Relaxed surfaces of GaPt3 (Pm-3m)

Miller indices refer to the conventional cell with roughly a = 3.9 Å. A slab's termination, or an adsorbate's site, needn't be the most stable one. Unless it was free, the lattice is the bulk crystal's, which may come from another functional.

A (111) slab with CO added as an adsorbate (CGa4OPt12), relaxed in RPBE with the first 8 atoms held:
18
Lattice="5.6092 0 0 2.8046 4.8577 0 0 0 21.0898" pbc="T T F"
Ga 0 0 5.818
Pt 4.222 2.438 5.897
Pt 6.996 2.438 5.897
Pt 5.609 4.84 5.897
Pt 1.402 0.81 8.15
Pt 4.207 0.81 8.15
Pt 2.805 3.238 8.15
Ga 5.609 3.238 8.15
Pt 4.308 3.991 10.314
Ga 2.856 1.587 10.379
Pt 5.726 1.571 10.497
Pt 7.113 3.967 10.497
Pt 2.692 0.109 12.586
Pt 4.045 2.474 12.585
Ga 5.557 0.028 12.657
Pt 6.836 2.516 13.01
C 1.459 2.39 14.854
O 1.552 2.34 16.007
